Relaxed structures: Ni(111) on GeO2(100) (rutile structure)

The metal film is strained to fit the substrate, and the learned potential PET-MAD placed it. DFT then relaxed the substrate's upper half and the film's two nearest planes, with the rest of the film rigid.

The interface (20 Ge, 48 Ni and 40 O atoms), relaxed in r2SCAN+rVV10:
108
Lattice="-4.3976 0 0 0 -14.3431 0 0 0 27.4517" pbc="T T F"
O -2.808 -11.484 5.5
O -2.808 -8.615 5.5
O -2.808 -5.747 5.5
O -2.808 -2.878 5.5
O -2.808 -0.01 5.5
Ge -2.289 -12.918 6.474
Ge -2.289 -10.049 6.474
Ge -2.289 -7.181 6.474
Ge -2.289 -4.312 6.474
Ge -2.289 -1.443 6.474
O -1.214 -11.475 7.255
O -1.214 -8.606 7.255
O -1.214 -5.738 7.255
O -1.214 -2.869 7.255
O -1.214 0 7.255
O -3.49 -12.91 7.864
O -3.49 -10.042 7.864
O -3.49 -7.173 7.864
O -3.49 -4.304 7.864
O -3.49 -1.436 7.864
Ge -0.013 -11.476 8.679
Ge -0.013 -8.607 8.679
Ge -0.013 -5.738 8.679
Ge -0.013 -2.87 8.679
Ge -0.013 -0.001 8.679
O -0.854 -12.909 9.542
O -0.854 -10.04 9.542
O -0.854 -7.172 9.542
O -0.854 -4.303 9.542
O -0.854 -1.434 9.542
O -3.073 -14.341 10.047
O -3.068 -11.471 10.059
O -3.045 -8.612 10.07
O -3.091 -5.731 10.072
O -3.078 -2.87 10.059
Ge -2.195 -12.905 10.854
Ge -2.176 -10.025 10.896
Ge -2.205 -4.311 10.878
Ge -2.198 -1.436 10.866
Ge -2.232 -7.163 10.992
O -1.231 -2.842 11.626
O -1.278 -14.341 11.667
O -1.265 -11.501 11.675
O -1.232 -8.631 11.761
O -1.454 -5.688 11.906
O -3.384 -12.926 12.327
O -3.392 -1.412 12.322
O -3.367 -10.103 12.352
O -3.358 -7.282 12.41
O -3.312 -4.145 12.457
Ge -0.047 -11.528 13.021
Ge -0.097 -2.873 13.027
Ge -0.042 -0.02 13.003
Ge -4.342 -8.627 13.074
Ge -2.346 -5.307 13.687
O -0.716 -12.976 13.97
O -0.661 -10.198 14.03
O -0.993 -4.034 14.044
O -0.713 -1.4 13.969
O -0.227 -7.664 14.559
Ni -0.891 -13.252 15.952
Ni -0.904 -10.845 15.962
Ni -3.204 -7.353 15.961
Ni -0.957 -6.146 16.012
Ni -3.11 -4.957 15.982
Ni -0.902 -3.748 15.978
Ni -0.894 -1.337 15.953
Ni -3.091 -12.106 16.081
Ni -3.11 -9.746 16.107
Ni -0.999 -8.5 16.097
Ni -3.11 -2.539 16.068
Ni -3.09 -0.144 16.076
Ni -2.327 -13.302 18.013
Ni -0.15 -12.084 17.988
Ni -2.334 -10.91 18.014
Ni -0.161 -9.699 18.034
Ni -2.367 -8.509 18.028
Ni -0.15 -7.305 18.042
Ni -2.354 -6.134 17.982
Ni -0.153 -4.932 17.983
Ni -2.347 -3.74 17.996
Ni -0.147 -2.54 17.988
Ni -2.327 -1.346 18.005
Ni -0.148 -0.14 17.98
Ni -3.771 -13.287 19.996
Ni -1.572 -12.091 19.996
Ni -3.771 -10.896 19.996
Ni -1.572 -9.701 19.996
Ni -3.771 -8.506 19.996
Ni -1.572 -7.31 19.996
Ni -3.771 -6.115 19.996
Ni -1.572 -4.92 19.996
Ni -3.771 -3.725 19.996
Ni -1.572 -2.529 19.996
Ni -3.771 -1.334 19.996
Ni -1.572 -0.139 19.996
Ni -0.839 -13.287 21.997
Ni -3.038 -12.091 21.997
Ni -0.839 -10.896 21.997
Ni -3.038 -9.701 21.997
Ni -0.839 -8.506 21.997
Ni -3.038 -7.31 21.997
Ni -0.839 -6.115 21.997
Ni -3.038 -4.92 21.997
Ni -0.839 -3.725 21.997
Ni -3.038 -2.529 21.997
Ni -0.839 -1.334 21.997
Ni -3.038 -0.139 21.997

The substrate's slab alone (20 Ge and 40 O atoms), relaxed in r2SCAN+rVV10:
60
Lattice="-4.3976 0 0 0 -14.3431 0 0 0 27.4517" pbc="T T F"
O -2.808 -11.484 5.5
O -2.808 -8.615 5.5
O -2.808 -5.747 5.5
O -2.808 -2.878 5.5
O -2.808 -0.01 5.5
Ge -2.289 -12.918 6.474
Ge -2.289 -10.049 6.474
Ge -2.289 -7.181 6.474
Ge -2.289 -4.312 6.474
Ge -2.289 -1.443 6.474
O -1.214 -11.475 7.255
O -1.214 -8.606 7.255
O -1.214 -5.738 7.255
O -1.214 -2.869 7.255
O -1.214 0 7.255
O -3.49 -12.91 7.864
O -3.49 -10.042 7.864
O -3.49 -7.173 7.864
O -3.49 -4.304 7.864
O -3.49 -1.436 7.864
Ge -0.013 -11.476 8.679
Ge -0.013 -8.607 8.679
Ge -0.013 -5.738 8.679
Ge -0.013 -2.87 8.679
Ge -0.013 -0.001 8.679
O -0.854 -12.909 9.542
O -0.854 -10.04 9.542
O -0.854 -7.172 9.542
O -0.854 -4.303 9.542
O -0.854 -1.434 9.542
O -3.062 -11.475 10.043
O -3.062 -8.607 10.043
O -3.062 -5.738 10.043
O -3.062 -2.869 10.043
O -3.062 -0.001 10.043
Ge -2.21 -12.909 10.892
Ge -2.21 -10.041 10.892
Ge -2.21 -7.172 10.892
Ge -2.21 -4.304 10.892
Ge -2.21 -1.435 10.892
O -1.289 -11.475 11.704
O -1.289 -8.607 11.704
O -1.289 -5.738 11.704
O -1.289 -2.869 11.704
O -1.289 -0.001 11.704
O -3.41 -12.91 12.316
O -3.41 -10.041 12.316
O -3.41 -7.173 12.316
O -3.41 -4.304 12.316
O -3.41 -1.435 12.316
Ge -0.091 -11.476 13.089
Ge -0.091 -8.607 13.089
Ge -0.091 -5.738 13.089
Ge -0.091 -2.87 13.089
Ge -0.091 -0.001 13.089
O -0.62 -12.91 14.057
O -0.62 -10.041 14.057
O -0.62 -7.173 14.057
O -0.62 -4.304 14.057
O -0.62 -1.435 14.057

The strained film alone (48 Ni atoms), relaxed in r2SCAN+rVV10:
48
Lattice="-4.3976 0 0 0 -14.3431 0 0 0 27.4517" pbc="T T F"
Ni -2.37 -13.946 16.351
Ni -0.171 -12.751 16.351
Ni -2.37 -11.556 16.351
Ni -0.171 -10.36 16.351
Ni -2.37 -9.165 16.351
Ni -0.171 -7.97 16.351
Ni -2.37 -6.774 16.351
Ni -0.171 -5.579 16.351
Ni -2.37 -4.384 16.351
Ni -0.171 -3.189 16.351
Ni -2.37 -1.993 16.351
Ni -0.171 -0.798 16.351
Ni -3.798 -13.945 18.328
Ni -1.599 -12.75 18.328
Ni -3.798 -11.555 18.328
Ni -1.599 -10.36 18.328
Ni -3.798 -9.164 18.328
Ni -1.599 -7.969 18.328
Ni -3.798 -6.774 18.328
Ni -1.599 -5.578 18.328
Ni -3.798 -4.383 18.328
Ni -1.599 -3.188 18.328
Ni -3.798 -1.993 18.328
Ni -1.599 -0.797 18.328
Ni -0.829 -13.945 20.312
Ni -3.027 -12.75 20.312
Ni -0.829 -11.555 20.312
Ni -3.027 -10.359 20.312
Ni -0.829 -9.164 20.312
Ni -3.027 -7.969 20.312
Ni -0.829 -6.774 20.312
Ni -3.027 -5.578 20.312
Ni -0.829 -4.383 20.312
Ni -3.027 -3.188 20.312
Ni -0.829 -1.993 20.312
Ni -3.027 -0.797 20.312
Ni -2.295 -13.945 22.314
Ni -0.096 -12.75 22.314
Ni -2.295 -11.555 22.314
Ni -0.096 -10.359 22.314
Ni -2.295 -9.164 22.314
Ni -0.096 -7.969 22.314
Ni -2.295 -6.774 22.314
Ni -0.096 -5.578 22.314
Ni -2.295 -4.383 22.314
Ni -0.096 -3.188 22.314
Ni -2.295 -1.993 22.314
Ni -0.096 -0.797 22.314
